Relaxed structures: K2HgSiTe4

In K2HgSiTe4, one Hg atom in 4 was replaced by Al, In or Au. All runs used one cell of 32 atoms, in which the atoms and the lattice relaxed.

K2HgSiTe4 (I-42m), relaxed in r2SCAN:
{"group": "I-42m", "cell": {"a": 8.617, "c": 7.272}, "sites": [["Hg", "2a", 0, 0, 0], ["K", "4c", 0, 0.5, 0], ["Si", "2b", 0, 0, 0.5], ["Te", "8i", 0.165, 0.165, 0.2848]]}

K2HgSiTe4 (I-42m), relaxed in r2SCAN+SOC:
{"group": "I-42m", "cell": {"a": 8.614, "c": 7.269}, "sites": [["Hg", "2a", 0, 0, 0], ["K", "4c", 0, 0.5, 0], ["Si", "2b", 0, 0, 0.5], ["Te", "8i", 0.1649, 0.1649, 0.2837]]}

Al substituting for Hg in K2HgSiTe4 (I-42m), 1 in 4, relaxed in r2SCAN:
{"group": "I-4m2", "cell": {"a": 12.194, "c": 14.334}, "sites": [["Al", "2a", 0, 0, 0], ["Hg", "2b", 0, 0, 0.5], ["Hg", "2c", 0, 0.5, 0.25], ["Hg", "2d", 0, 0.5, 0.75], ["K", "8g", 0.2422, 0.2422, 0.5], ["K", "8h", 0.2483, 0.2517, 0.75], ["Si", "4e", 0, 0, 0.2444], ["Si", "4f", 0, 0.5, 0.5009], ["Te", "8i", 0, 0.1605, 0.8746], ["Te", "8i", 0, 0.1668, 0.3508], ["Te", "8i", 0, 0.3322, 0.1061], ["Te", "8i", 0, 0.3322, 0.6088]]}

Al substituting for Hg in K2HgSiTe4 (I-42m), 1 in 4, relaxed in PBEsol:
{"group": "I-4m2", "cell": {"a": 11.966, "c": 14.094}, "sites": [["Al", "2a", 0, 0, 0], ["Hg", "2b", 0, 0, 0.5], ["Hg", "2c", 0, 0.5, 0.25], ["Hg", "2d", 0, 0.5, 0.75], ["K", "8g", 0.2431, 0.2431, 0.5], ["K", "8h", 0.2478, 0.2522, 0.75], ["Si", "4e", 0, 0, 0.2448], ["Si", "4f", 0, 0.5, 0.5011], ["Te", "8i", 0, 0.1651, 0.8748], ["Te", "8i", 0, 0.17, 0.3535], ["Te", "8i", 0, 0.3281, 0.1071], ["Te", "8i", 0, 0.3283, 0.6097]]}

Al substituting for Hg in K2HgSiTe4 (I-42m), 1 in 4, relaxed in r2SCAN+SOC:
{"group": "I-4m2", "cell": {"a": 12.192, "c": 14.33}, "sites": [["Al", "2a", 0, 0, 0], ["Hg", "2b", 0, 0, 0.5], ["Hg", "2c", 0, 0.5, 0.25], ["Hg", "2d", 0, 0.5, 0.75], ["K", "8g", 0.2421, 0.2421, 0.5], ["K", "8h", 0.2483, 0.2517, 0.75], ["Si", "4e", 0, 0, 0.2446], ["Si", "4f", 0, 0.5, 0.5009], ["Te", "8i", 0, 0.1607, 0.8746], ["Te", "8i", 0, 0.1666, 0.3517], ["Te", "8i", 0, 0.3323, 0.1067], ["Te", "8i", 0, 0.3324, 0.6093]]}

In substituting for Hg in K2HgSiTe4 (I-42m), 1 in 4, relaxed in r2SCAN:
{"group": "I-4m2", "cell": {"a": 12.205, "c": 14.472}, "sites": [["Hg", "2b", 0, 0, 0.5], ["Hg", "2c", 0, 0.5, 0.25], ["Hg", "2d", 0, 0.5, 0.75], ["In", "2a", 0, 0, 0], ["K", "8g", 0.2451, 0.2451, 0.5], ["K", "8h", 0.2488, 0.2512, 0.25], ["Si", "4e", 0, 0, 0.2488], ["Si", "4f", 0, 0.5, 0.5019], ["Te", "8i", 0, 0.1652, 0.3564], ["Te", "8i", 0, 0.1681, 0.8596], ["Te", "8i", 0, 0.3331, 0.6091], ["Te", "8i", 0, 0.3339, 0.1056]]}

In substituting for Hg in K2HgSiTe4 (I-42m), 1 in 4, relaxed in PBEsol:
{"group": "I-4m2", "cell": {"a": 11.982, "c": 14.205}, "sites": [["Hg", "2b", 0, 0, 0.5], ["Hg", "2c", 0, 0.5, 0.25], ["Hg", "2d", 0, 0.5, 0.75], ["In", "2a", 0, 0, 0], ["K", "8g", 0.2455, 0.2455, 0.5], ["K", "8h", 0.2488, 0.2512, 0.25], ["Si", "4e", 0, 0, 0.2491], ["Si", "4f", 0, 0.5, 0.5023], ["Te", "8i", 0, 0.1693, 0.3577], ["Te", "8i", 0, 0.172, 0.861], ["Te", "8i", 0, 0.3289, 0.6104], ["Te", "8i", 0, 0.3301, 0.1067]]}

In substituting for Hg in K2HgSiTe4 (I-42m), 1 in 4, relaxed in r2SCAN+SOC:
{"group": "I-4m2", "cell": {"a": 12.2, "c": 14.478}, "sites": [["Hg", "2b", 0, 0, 0.5], ["Hg", "2c", 0, 0.5, 0.25], ["Hg", "2d", 0, 0.5, 0.75], ["In", "2a", 0, 0, 0], ["K", "8g", 0.2453, 0.2453, 0.5], ["K", "8h", 0.2485, 0.2515, 0.25], ["Si", "4e", 0, 0, 0.249], ["Si", "4f", 0, 0.5, 0.5019], ["Te", "8i", 0, 0.165, 0.3572], ["Te", "8i", 0, 0.1685, 0.8589], ["Te", "8i", 0, 0.3333, 0.6097], ["Te", "8i", 0, 0.3343, 0.1064]]}

Au substituting for Hg in K2HgSiTe4 (I-42m), 1 in 4, relaxed in r2SCAN:
{"group": "I-4m2", "cell": {"a": 12.129, "c": 14.563}, "sites": [["Au", "2a", 0, 0, 0], ["Hg", "2b", 0, 0, 0.5], ["Hg", "2c", 0, 0.5, 0.25], ["Hg", "2d", 0, 0.5, 0.75], ["K", "8g", 0.2469, 0.2469, 0], ["K", "8h", 0.2492, 0.2508, 0.75], ["Si", "4e", 0, 0, 0.252], ["Si", "4f", 0, 0.5, 0.0003], ["Te", "8i", 0, 0.159, 0.8613], ["Te", "8i", 0, 0.1662, 0.3586], ["Te", "8i", 0, 0.3343, 0.6078], ["Te", "8i", 0, 0.3345, 0.1077]]}

Au substituting for Hg in K2HgSiTe4 (I-42m), 1 in 4, relaxed in PBEsol:
{"group": "I-4m2", "cell": {"a": 11.901, "c": 14.317}, "sites": [["Au", "2a", 0, 0, 0], ["Hg", "2b", 0, 0, 0.5], ["Hg", "2c", 0, 0.5, 0.25], ["Hg", "2d", 0, 0.5, 0.75], ["K", "8g", 0.2473, 0.2473, 0], ["K", "8h", 0.249, 0.251, 0.75], ["Si", "4e", 0, 0, 0.2523], ["Si", "4f", 0, 0.5, 0.0005], ["Te", "8i", 0, 0.1625, 0.8624], ["Te", "8i", 0, 0.1703, 0.3599], ["Te", "8i", 0, 0.3304, 0.1088], ["Te", "8i", 0, 0.3305, 0.6088]]}

Au substituting for Hg in K2HgSiTe4 (I-42m), 1 in 4, relaxed in r2SCAN+SOC:
{"group": "I-4m2", "cell": {"a": 12.132, "c": 14.554}, "sites": [["Au", "2a", 0, 0, 0], ["Hg", "2b", 0, 0, 0.5], ["Hg", "2c", 0, 0.5, 0.25], ["Hg", "2d", 0, 0.5, 0.75], ["K", "8g", 0.247, 0.247, 0], ["K", "8h", 0.2492, 0.2508, 0.75], ["Si", "4e", 0, 0, 0.252], ["Si", "4f", 0, 0.5, 0.0005], ["Te", "8i", 0, 0.1588, 0.8621], ["Te", "8i", 0, 0.166, 0.3591], ["Te", "8i", 0, 0.3346, 0.1084], ["Te", "8i", 0, 0.3346, 0.6082]]}
